Relaxed structures from a DFT study of Y in place of Zr at the 180° domain wall on (010) in polar orthorhombic (Pca21) ZrO2

They can include metastable forms and reference structures, such as a clean host or a free molecule. Learned potentials proposed many of the starting structures, and made any amorphous part.

The defect with the wall at one place (O176YZr87, charge -1), relaxed in r2SCAN+rVV10:
264
Lattice="5.0826 5.2714 0 -5.0826 5.2714 0 0.0003 -0.0006 55.8337" pbc="T T T"
O -1.331 1.562 0.083
O -3.873 6.339 0.083
O 1.21 6.34 0.082
O -1.331 6.834 0.083
Zr -0.017 2.655 1.252
Zr -2.558 5.247 1.252
Zr 2.525 5.247 1.252
Zr -0.017 7.926 1.252
O -1.289 3.665 2.548
O -3.83 4.236 2.549
O 1.252 4.236 2.548
O -1.289 8.936 2.548
O 1.217 1.635 2.554
O -1.324 6.266 2.554
O 3.759 6.266 2.554
O 1.217 6.907 2.554
Zr 2.5 2.645 3.807
Zr -0.042 5.256 3.807
Zr 5.041 5.256 3.807
Zr 2.499 7.917 3.807
O -1.277 1.565 5.014
O -3.818 6.336 5.014
O 1.265 6.336 5.014
O -1.277 6.836 5.014
O 1.361 3.739 5.162
O -1.18 4.162 5.162
O 3.902 4.162 5.162
O 1.361 9.01 5.162
Zr 0.058 2.524 6.29
Zr -2.483 5.376 6.29
Zr 2.6 5.376 6.29
Zr 0.058 7.796 6.29
O 1.79 1.881 7.334
O -0.751 6.019 7.333
O 4.331 6.019 7.333
O 1.79 7.153 7.333
O -0.793 3.396 7.917
O -3.334 4.505 7.917
O 1.748 4.505 7.917
O -0.793 8.667 7.917
Zr -2.537 2.776 8.972
Zr 2.546 2.776 8.972
Zr 0.005 5.125 8.972
Zr 0.005 10.396 8.972
O -1.247 1.437 9.989
O -3.788 6.464 9.989
O 1.294 6.464 9.989
O -1.247 6.708 9.989
O 1.295 3.834 10.336
O -1.246 4.066 10.336
O 3.837 4.066 10.336
O 1.296 9.106 10.336
Zr 0.018 2.479 11.348
Zr -2.524 5.422 11.348
Zr 2.559 5.422 11.348
Zr 0.018 7.75 11.348
O 1.834 1.922 12.356
O -0.708 5.979 12.356
O 4.375 5.979 12.356
O 1.834 7.193 12.356
O -0.708 3.344 13.033
O -3.249 4.557 13.033
O 1.833 4.557 13.033
O -0.708 8.616 13.033
Zr -2.522 2.785 14.046
Zr 2.56 2.785 14.046
Zr 0.019 5.116 14.046
Zr 0.019 10.387 14.046
O -1.241 1.431 15.053
O -3.782 6.47 15.053
O 1.3 6.47 15.053
O -1.241 6.702 15.053
O 1.296 3.829 15.4
O -1.246 4.072 15.4
O 3.837 4.072 15.4
O 1.296 9.1 15.4
Zr 0.009 2.49 16.422
Zr -2.532 5.412 16.422
Zr 2.551 5.412 16.422
Zr 0.009 7.761 16.422
O 1.755 1.871 17.472
O -0.786 6.03 17.473
O 4.296 6.031 17.473
O 1.755 7.142 17.473
O -0.747 3.385 18.056
O -3.288 4.517 18.055
O 1.794 4.517 18.056
O -0.747 8.656 18.056
Zr -2.476 2.74 19.104
Zr 2.606 2.741 19.104
Zr 0.066 5.162 19.104
Zr 0.066 10.433 19.104
O -1.169 1.529 20.228
O -3.71 6.374 20.227
O 1.373 6.374 20.228
O -1.169 6.8 20.228
O 1.27 3.701 20.375
O -1.272 4.202 20.374
O 3.811 4.202 20.374
O 1.27 8.973 20.375
Zr -0.033 2.623 21.589
Zr -2.573 5.282 21.588
Zr 2.509 5.282 21.588
Zr -0.033 7.894 21.588
O 1.266 1.605 22.843
O -1.323 3.632 22.831
O -3.864 4.274 22.831
O 1.218 4.274 22.831
O -1.276 6.302 22.843
O 3.807 6.302 22.843
O 1.266 6.876 22.843
O -1.323 8.903 22.831
Zr 0 0.026 24.145
Zr 0 5.297 24.145
Zr -2.542 7.882 24.145
Zr 2.54 7.882 24.145
O 1.227 3.709 25.307
O -1.315 4.2 25.307
O 3.768 4.2 25.306
O 1.227 8.98 25.307
O -1.355 1.524 25.45
O -3.896 6.385 25.45
O 1.186 6.385 25.45
O -1.355 6.796 25.449
Zr -0.081 2.746 26.622
Zr -2.622 5.163 26.622
Zr 2.461 5.163 26.622
Zr -0.081 8.018 26.622
O -1.817 3.386 27.627
O -4.359 4.525 27.626
O 0.726 4.524 27.628
O -1.817 8.657 27.626
O 0.809 1.864 28.206
O -1.732 6.047 28.206
O 3.351 6.046 28.206
O 0.81 7.135 28.206
Zr 0.003 0.147 29.303
Zr 0.003 5.42 29.302
Zr -2.538 7.763 29.302
Zr 2.546 7.762 29.303
O 1.245 3.834 30.281
O -1.296 4.077 30.278
O 3.785 4.077 30.277
O 1.245 9.104 30.275
O -1.271 1.428 30.636
O -3.811 6.483 30.631
O 1.271 6.48 30.632
O -1.271 6.701 30.633
Zr -0.006 2.796 31.675
Zr -2.549 5.116 31.674
Zr 2.535 5.114 31.678
Zr -0.005 8.068 31.675
O -1.841 3.333 32.633
O -4.39 4.585 32.622
O 0.703 4.575 32.644
O -1.839 8.603 32.636
O 0.732 1.929 33.336
O -1.804 5.981 33.337
O 3.276 5.974 33.344
O 0.74 7.194 33.331
Zr 0.034 0.158 34.378
Zr 0.025 5.441 34.38
Zr -2.515 7.747 34.378
Zr 2.579 7.743 34.373
O 1.288 3.87 35.328
O -1.254 4.045 35.32
O 3.828 4.04 35.328
O 1.294 9.134 35.259
O -1.238 1.401 35.73
O -3.776 6.51 35.7
O 1.298 6.521 35.721
O -1.244 6.684 35.715
Zr 0.029 2.809 36.736
Zr -2.512 5.101 36.726
Zr 2.555 5.11 36.731
Zr 0.034 8.093 36.722
O -4.315 4.563 37.576
O -1.81 3.336 37.715
O 0.679 4.63 37.667
O -1.794 8.645 37.735
O 0.774 2.017 38.397
O -1.843 5.972 38.444
O 3.11 6.007 38.424
O 0.652 7.265 38.474
Y 0.001 0.139 39.414
Zr 0.019 5.442 39.426
Zr 2.545 7.749 39.447
Zr -2.517 7.743 39.454
O 1.263 3.892 40.405
O -1.259 4.045 40.423
O 3.773 3.974 40.496
O 1.31 9.091 40.501
O 1.262 6.487 40.821
O -1.249 6.646 40.825
O -1.308 1.435 40.86
O -3.764 6.577 40.894
Zr 0.013 2.798 41.778
Zr -2.535 5.11 41.786
Zr 2.546 5.106 41.787
Zr 0 8.057 41.796
O -1.824 3.352 42.831
O -4.386 4.579 42.816
O 0.71 4.571 42.808
O -1.833 8.61 42.849
O -1.856 5.966 43.531
O 3.217 5.961 43.536
O 0.69 7.21 43.533
O 0.663 1.954 43.551
Zr -0.02 0.163 44.489
Zr -0.016 5.431 44.488
Zr -2.564 7.742 44.499
Zr 2.533 7.745 44.488
O 1.257 3.86 45.516
O -1.28 4.05 45.519
O 3.8 4.05 45.523
O 1.26 9.127 45.512
O -1.307 1.42 45.901
O -3.849 6.484 45.905
O 1.234 6.486 45.898
O -1.304 6.687 45.897
Zr -0.014 8.065 46.849
Zr -0.016 2.793 46.853
Zr -2.557 5.11 46.852
Zr 2.525 5.113 46.852
O -1.841 3.344 47.891
O -4.381 4.556 47.891
O 0.7 4.557 47.892
O -1.842 8.615 47.89
O 0.671 1.934 48.585
O -1.869 5.968 48.583
O 3.214 5.968 48.584
O 0.673 7.205 48.582
Zr -0.039 0.154 49.552
Zr -0.04 5.426 49.552
Zr -2.581 7.748 49.552
Zr 2.501 7.748 49.552
O 1.236 3.84 50.592
O -1.305 4.062 50.592
O 3.778 4.062 50.592
O 1.236 9.111 50.592
O -1.328 1.438 50.945
O -3.869 6.463 50.945
O 1.213 6.464 50.944
O -1.328 6.71 50.944
Zr -0.028 2.778 51.926
Zr -2.569 5.124 51.926
Zr 2.514 5.124 51.926
Zr -0.028 8.05 51.926
O -1.763 3.405 53.017
O -4.304 4.497 53.017
O 0.778 4.497 53.017
O -1.763 8.676 53.017
O 0.702 1.884 53.597
O -1.839 6.017 53.596
O 3.244 6.017 53.596
O 0.702 7.156 53.596
Zr -0.103 0.107 54.607
Zr -0.103 5.378 54.607
Zr -2.645 7.795 54.607
Zr 2.438 7.795 54.607
O 1.162 3.744 55.774
O -1.379 4.157 55.774
O 3.704 4.157 55.774
O 1.162 9.016 55.774

The defect with the wall at one place (O176YZr87, charge -1), relaxed in r2SCAN+rVV10:
264
Lattice="5.0826 5.2714 0 -5.0826 5.2714 0 0.0003 -0.0006 55.8337" pbc="T T T"
O -1.311 1.569 0.055
O -3.852 6.339 0.055
O 1.23 6.339 0.055
O -1.311 6.84 0.056
Zr -0.008 2.647 1.269
Zr -2.55 5.26 1.269
Zr 2.533 5.26 1.27
Zr -0.008 7.918 1.269
O 1.284 1.639 2.512
O -1.307 3.666 2.524
O -3.848 4.24 2.524
O 1.235 4.24 2.524
O -1.258 6.268 2.512
O 3.825 6.268 2.512
O 1.283 6.91 2.512
O -1.307 8.937 2.524
Zr 2.502 2.66 3.825
Zr -0.04 5.246 3.826
Zr 5.043 5.246 3.826
Zr 2.502 7.932 3.826
O -1.267 1.563 4.987
O -3.808 6.342 4.987
O 1.275 6.342 4.987
O -1.267 6.834 4.988
O 1.314 3.747 5.13
O -1.227 4.159 5.13
O 3.856 4.158 5.13
O 1.315 9.018 5.131
Zr 0.041 2.526 6.303
Zr -2.501 5.38 6.303
Zr 2.582 5.38 6.304
Zr 0.041 7.797 6.304
O 1.775 1.885 7.308
O -0.767 6.02 7.309
O 4.317 6.019 7.308
O 1.775 7.156 7.309
O -0.851 3.409 7.886
O -3.392 4.497 7.887
O 1.691 4.496 7.886
O -0.85 8.679 7.887
Zr -2.585 2.782 8.984
Zr 2.499 2.78 8.983
Zr -0.043 5.124 8.983
Zr -0.042 10.397 8.984
O -1.284 1.44 9.956
O -3.823 6.466 9.958
O 1.258 6.466 9.959
O -1.284 6.71 9.962
O 1.232 3.843 10.313
O -1.31 4.064 10.313
O 3.772 4.061 10.312
O 1.232 9.115 10.316
Zr -0.033 2.476 11.357
Zr -2.574 5.429 11.359
Zr 2.51 5.428 11.356
Zr -0.033 7.748 11.356
O 1.801 1.941 12.317
O -0.742 5.969 12.325
O 4.351 5.959 12.303
O 1.802 7.211 12.314
O -0.778 3.35 13.012
O -3.314 4.57 13.025
O 1.765 4.563 13.018
O -0.77 8.615 13.017
Zr -2.616 2.8 14.054
Zr 2.477 2.796 14.059
Zr -0.063 5.103 14.061
Zr -0.071 10.385 14.059
O -1.331 1.41 14.941
O -3.865 6.503 15.009
O 1.217 6.499 15.001
O -1.325 6.674 15.01
O 1.207 3.859 15.395
O -1.335 4.023 15.403
O 3.738 4.035 15.381
O 1.201 9.142 15.411
Zr -0.071 2.452 16.403
Zr -2.592 5.434 16.412
Zr 2.475 5.443 16.407
Zr -0.066 7.735 16.417
O -0.716 5.914 17.349
O 4.276 5.982 17.258
O 1.756 1.898 17.417
O 1.772 7.209 17.397
O -3.148 4.536 18.105
O 1.806 4.572 18.124
O -0.812 8.528 18.077
O -0.689 3.279 18.155
Zr -2.582 2.795 19.128
Zr 2.481 2.8 19.135
Zr -0.055 5.102 19.108
Y -0.037 10.405 19.095
O 1.223 6.499 20.105
O -1.299 6.652 20.086
O -1.345 1.453 20.183
O -3.809 6.57 20.178
O 1.213 3.898 20.505
O -1.298 4.057 20.502
O 1.272 9.109 20.541
O 3.729 3.967 20.575
Zr -0.036 2.487 21.478
Zr -2.582 5.438 21.469
Zr 2.5 5.434 21.468
Zr -0.05 7.746 21.459
O 1.796 1.935 22.531
O -0.747 5.974 22.49
O 4.349 5.965 22.498
O 1.787 7.192 22.512
O -0.727 3.334 23.214
O -3.255 4.583 23.218
O 1.819 4.578 23.212
O -0.701 8.589 23.232
Zr -2.57 2.798 24.169
Zr 2.527 2.802 24.18
Zr -0.021 5.113 24.169
Zr -0.017 10.38 24.171
O -1.297 1.416 25.193
O -3.838 6.493 25.204
O 1.243 6.493 25.2
O -1.295 6.683 25.197
O 1.267 3.856 25.578
O -1.272 4.058 25.579
O 3.811 4.06 25.587
O 1.27 9.123 25.582
Zr -0.023 2.479 26.531
Zr -2.563 5.43 26.534
Zr 2.519 5.434 26.533
Zr -0.022 7.75 26.534
O 1.804 1.929 27.572
O -0.738 5.986 27.573
O 4.344 5.987 27.572
O 1.803 7.199 27.572
O -0.711 3.338 28.263
O -3.252 4.575 28.265
O 1.831 4.575 28.265
O -0.709 8.609 28.266
Zr -2.54 2.795 29.234
Zr 2.543 2.795 29.233
Zr 0.001 5.117 29.233
Zr 0.001 10.389 29.233
O -1.274 1.432 30.273
O -3.816 6.48 30.273
O 1.267 6.481 30.273
O -1.275 6.703 30.273
O 1.289 3.833 30.625
O -1.252 4.079 30.625
O 3.83 4.08 30.625
O 1.289 9.105 30.626
Zr -0.011 2.493 31.608
Zr -2.553 5.419 31.608
Zr 2.53 5.419 31.608
Zr -0.012 7.765 31.608
O 1.722 1.865 32.699
O -0.819 6.046 32.699
O 4.264 6.046 32.699
O 1.722 7.137 32.699
O -0.744 3.387 33.277
O -3.285 4.525 33.277
O 1.798 4.524 33.277
O -0.744 8.659 33.277
Zr -2.478 2.747 34.288
Zr 2.604 2.747 34.288
Zr 0.063 5.164 34.288
Zr 0.063 10.435 34.288
O -1.202 1.526 35.455
O -3.743 6.385 35.455
O 1.339 6.385 35.456
O -1.202 6.798 35.455
O 1.291 3.708 35.598
O -1.25 4.203 35.598
O 3.832 4.202 35.598
O 1.291 8.98 35.598
Zr -0.024 2.615 36.767
Zr -2.566 5.295 36.767
Zr 2.518 5.295 36.767
Zr -0.024 7.887 36.767
O 1.248 1.605 38.063
O -1.257 3.635 38.07
O -3.798 4.275 38.07
O 1.284 4.276 38.07
O -1.293 6.305 38.063
O 3.79 6.305 38.063
O 1.248 6.876 38.064
O -1.257 8.906 38.07
Zr 0 0.014 39.322
Zr 0.001 5.285 39.322
Zr -2.54 7.897 39.322
Zr 2.542 7.897 39.322
O 1.234 3.705 40.529
O -1.307 4.205 40.529
O 3.776 4.205 40.529
O 1.234 8.976 40.529
O -1.403 1.531 40.677
O -3.945 6.379 40.677
O 1.138 6.379 40.677
O -1.403 6.802 40.677
Zr -0.1 2.745 41.805
Zr -2.642 5.164 41.805
Zr 2.44 5.164 41.805
Zr -0.101 8.016 41.805
O -1.833 3.387 42.848
O 3.249 3.387 42.848
O 0.708 4.521 42.848
O 0.708 9.793 42.848
O 0.75 1.873 43.432
O -1.791 6.035 43.432
O 3.291 6.035 43.432
O 0.75 7.145 43.432
Zr -0.047 0.144 44.487
Zr -0.048 5.415 44.487
Zr -2.589 7.764 44.487
Zr 2.494 7.765 44.487
O 1.204 3.832 45.504
O -1.337 4.076 45.503
O 3.745 4.076 45.503
O 1.204 9.104 45.503
O -1.339 1.434 45.852
O -3.88 6.474 45.852
O 1.203 6.474 45.852
O -1.339 6.705 45.852
Zr -0.061 2.789 46.863
Zr -2.602 5.118 46.863
Zr 2.481 5.118 46.863
Zr -0.061 8.061 46.863
O -1.878 3.346 47.87
O 3.205 3.346 47.87
O 0.664 4.561 47.87
O 0.664 9.833 47.87
O 0.664 1.925 48.548
O -1.877 5.983 48.548
O 3.206 5.983 48.548
O 0.665 7.196 48.548
Zr -0.062 0.153 49.561
Zr -0.062 5.424 49.561
Zr -2.603 7.754 49.561
Zr 2.479 7.754 49.561
O 1.198 3.838 50.567
O -1.343 4.07 50.567
O 3.739 4.07 50.567
O 1.198 9.109 50.567
O -1.338 1.439 50.915
O -3.88 6.468 50.915
O 1.203 6.468 50.915
O -1.338 6.711 50.915
Zr -0.052 2.779 51.937
Zr -2.593 5.128 51.937
Zr 2.489 5.128 51.937
Zr -0.052 8.051 51.937
O -1.798 3.397 52.987
O -4.34 4.51 52.987
O 0.743 4.51 52.987
O -1.798 8.669 52.987
O 0.704 1.884 53.571
O -1.837 6.023 53.571
O 3.245 6.023 53.571
O 0.704 7.155 53.571
Zr 2.434 2.528 54.619
Zr -0.107 5.378 54.619
Zr 4.975 5.378 54.619
Zr 2.434 7.799 54.619
O 1.127 3.74 55.742
O -1.415 4.166 55.742
O 3.668 4.166 55.742
O 1.127 9.011 55.742

The defect with the wall at one place (O176YZr87, charge -1), relaxed in r2SCAN+rVV10:
264
Lattice="5.0826 5.2714 0 -5.0826 5.2714 0 0.0003 -0.0006 55.8337" pbc="T T T"
O -1.288 1.565 0.062
O -3.829 6.339 0.062
O 1.253 6.339 0.062
O -1.288 6.837 0.062
Zr 0.021 2.649 1.26
Zr -2.521 5.256 1.26
Zr 2.562 5.256 1.26
Zr 0.021 7.921 1.26
O 1.292 1.637 2.524
O -1.268 3.668 2.527
O -3.809 4.238 2.527
O 1.273 4.238 2.527
O -1.249 6.269 2.524
O 3.834 6.269 2.524
O 1.292 6.908 2.524
O -1.268 8.939 2.527
Zr -2.545 2.655 3.815
Zr 2.538 2.655 3.815
Zr -0.003 5.251 3.815
Zr -0.003 10.523 3.815
O -1.232 1.565 4.993
O -3.773 6.341 4.993
O 1.31 6.341 4.993
O -1.232 6.837 4.993
O 1.368 3.745 5.135
O -1.173 4.161 5.135
O 3.909 4.161 5.135
O 1.368 9.017 5.135
Zr 0.087 2.527 6.294
Zr -2.454 5.38 6.294
Zr 2.628 5.38 6.294
Zr 0.087 7.798 6.294
O -0.722 0.751 7.314
O -0.722 6.022 7.314
O -3.264 7.157 7.314
O 1.819 7.157 7.314
O -0.789 3.407 7.891
O -3.331 4.5 7.891
O 1.752 4.5 7.891
O -0.789 8.679 7.891
Zr -2.523 2.78 8.974
Zr 2.559 2.78 8.974
Zr 0.018 5.128 8.975
Zr 0.018 10.4 8.974
O -1.226 1.443 9.968
O -3.767 6.465 9.967
O 1.316 6.465 9.968
O -1.225 6.715 9.967
O 1.299 3.839 10.314
O -1.243 4.069 10.314
O 3.84 4.069 10.314
O 1.299 9.11 10.314
Zr 0.029 2.483 11.351
Zr -2.512 5.426 11.351
Zr 2.571 5.426 11.351
Zr 0.029 7.754 11.351
O 1.845 1.928 12.336
O -0.697 5.981 12.336
O 4.386 5.981 12.336
O 1.845 7.199 12.336
O -0.713 3.353 13.011
O -3.254 4.555 13.009
O 1.828 4.556 13.01
O -0.714 8.625 13.01
Zr -2.521 2.787 14.048
Zr 2.561 2.788 14.048
Zr 0.02 5.122 14.048
Zr 0.019 10.393 14.047
O -1.232 1.439 15.036
O -3.774 6.47 15.033
O 1.31 6.469 15.035
O -1.231 6.712 15.034
O 1.286 3.832 15.378
O -1.255 4.078 15.378
O 3.827 4.079 15.378
O 1.286 9.102 15.375
Zr 0.007 2.497 16.427
Zr -2.535 5.415 16.426
Zr 2.547 5.412 16.428
Zr 0.006 7.769 16.428
O 1.748 1.875 17.456
O -0.796 6.038 17.461
O 4.284 6.039 17.463
O 1.743 7.142 17.462
O -0.771 3.395 18.032
O -3.318 4.514 18.023
O 1.766 4.516 18.034
O -0.778 8.665 18.03
Zr -2.486 2.735 19.106
Zr 2.59 2.738 19.111
Zr 0.054 5.177 19.109
Zr 0.052 10.442 19.107
O -1.181 1.538 20.235
O -3.719 6.377 20.211
O 1.361 6.373 20.232
O -1.182 6.812 20.233
O 1.235 3.695 20.347
O -1.307 4.222 20.335
O 3.774 4.221 20.339
O 1.234 8.959 20.323
Zr -0.07 2.658 21.6
Zr -2.603 5.272 21.589
Zr 2.477 5.26 21.602
Zr -0.06 7.932 21.599
O -1.528 3.58 22.721
O 1.021 4.345 22.739
O -4.087 4.365 22.676
O -1.52 8.849 22.728
O 1.209 1.657 22.882
O -1.337 6.267 22.903
O 3.745 6.268 22.903
O 1.205 6.927 22.902
Zr 0.05 0.077 24.181
Zr 0.041 5.372 24.194
Zr -2.5 7.822 24.188
Zr 2.605 7.808 24.188
O 1.28 9.021 25.191
O 1.285 3.762 25.275
O 3.824 4.145 25.268
O -1.258 4.15 25.262
O -1.27 1.472 25.501
O -3.807 6.429 25.453
O 1.265 6.441 25.498
O -1.278 6.762 25.491
Zr -0.009 2.787 26.627
Zr -2.545 5.14 26.616
Zr 2.529 5.132 26.618
Zr 0.007 8.07 26.613
O -4.281 4.529 27.485
O -1.773 3.377 27.628
O 0.723 4.597 27.586
O -1.752 8.679 27.654
O 0.849 1.962 28.214
O 3.195 6.063 28.245
O -1.774 6.013 28.277
O 0.717 7.227 28.313
Y 0.003 0.13 29.291
Zr 0.025 5.43 29.308
Zr -2.507 7.75 29.334
Zr 2.553 7.759 29.323
O 1.26 3.873 30.288
O -1.262 4.056 30.312
O 3.772 3.984 30.387
O 1.307 9.079 30.384
O -1.307 1.44 30.728
O 1.266 6.476 30.688
O -1.247 6.654 30.693
O -3.763 6.568 30.76
Zr 0.014 2.791 31.664
Zr -2.538 5.111 31.672
Zr 2.546 5.105 31.676
Zr 0.001 8.053 31.682
O -1.818 3.35 32.712
O -4.379 4.576 32.699
O 0.716 4.566 32.689
O -1.826 8.607 32.733
O 0.678 1.948 33.427
O -1.843 5.966 33.407
O 3.232 5.962 33.412
O 0.705 7.204 33.408
Zr -0.009 0.16 34.376
Zr -0.006 5.428 34.373
Zr -2.554 7.739 34.384
Zr 2.543 7.743 34.372
O 1.266 3.858 35.393
O -1.272 4.047 35.396
O 3.808 4.047 35.401
O 1.268 9.125 35.389
O -1.295 1.415 35.78
O -3.837 6.484 35.785
O 1.246 6.486 35.777
O -1.292 6.682 35.777
Zr -0.007 2.793 36.736
Zr -2.548 5.105 36.735
Zr 2.534 5.109 36.735
Zr -0.005 8.064 36.732
O -1.846 3.332 37.758
O -4.386 4.563 37.759
O 0.696 4.564 37.759
O -1.847 8.603 37.758
O 0.679 1.937 38.469
O -1.861 5.96 38.468
O 3.222 5.96 38.469
O 0.681 7.208 38.467
Zr -0.016 0.158 39.437
Zr -0.016 5.43 39.437
Zr -2.558 7.74 39.437
Zr 2.525 7.739 39.438
O 1.255 3.854 40.446
O -1.286 4.044 40.446
O 3.796 4.044 40.446
O 1.255 9.125 40.446
O -1.301 1.412 40.832
O -3.842 6.486 40.832
O 1.241 6.487 40.832
O -1.301 6.683 40.832
Zr -0.016 2.792 41.795
Zr -2.557 5.106 41.795
Zr 2.526 5.106 41.795
Zr -0.016 8.064 41.795
O -1.855 3.333 42.81
O -4.397 4.566 42.81
O 0.686 4.566 42.81
O -1.855 8.604 42.81
O 0.675 1.937 43.519
O -1.866 5.963 43.519
O 3.216 5.963 43.52
O 0.675 7.208 43.519
Zr -0.023 0.159 44.498
Zr -0.023 5.43 44.498
Zr -2.564 7.741 44.498
Zr 2.518 7.741 44.498
O 1.246 3.853 45.5
O -1.295 4.047 45.5
O 3.787 4.047 45.5
O 1.246 9.124 45.5
O -1.304 1.414 45.882
O -3.846 6.486 45.882
O 1.237 6.486 45.882
O -1.304 6.686 45.882
Zr -0.02 2.792 46.857
Zr -2.562 5.108 46.857
Zr 2.521 5.108 46.857
Zr -0.02 8.063 46.857
O -1.85 3.339 47.87
O -4.392 4.562 47.87
O 0.691 4.562 47.87
O -1.85 8.61 47.87
O 0.679 1.931 48.566
O -1.862 5.969 48.566
O 3.221 5.969 48.566
O 0.679 7.203 48.566
Zr -0.032 0.153 49.557
Zr -0.032 5.425 49.557
Zr -2.573 7.748 49.557
Zr 2.509 7.748 49.557
O 1.236 3.839 50.572
O -1.305 4.062 50.572
O 3.777 4.062 50.572
O 1.236 9.11 50.572
O -1.31 1.435 50.925
O -3.851 6.466 50.925
O 1.231 6.467 50.925
O -1.31 6.707 50.925
Zr -0.018 2.778 51.93
Zr -2.559 5.124 51.93
Zr 2.523 5.124 51.93
Zr -0.018 8.049 51.93
O -1.763 3.396 52.991
O -4.305 4.506 52.991
O 0.778 4.506 52.991
O -1.763 8.668 52.991
O 0.728 1.885 53.578
O -1.813 6.017 53.578
O 3.27 6.017 53.578
O 0.728 7.157 53.578
Zr -0.077 0.107 54.612
Zr -0.077 5.379 54.612
Zr -2.619 7.796 54.612
Zr 2.464 7.796 54.612
O 1.168 3.742 55.748
O -1.373 4.161 55.748
O 3.709 4.161 55.748
O 1.168 9.014 55.748
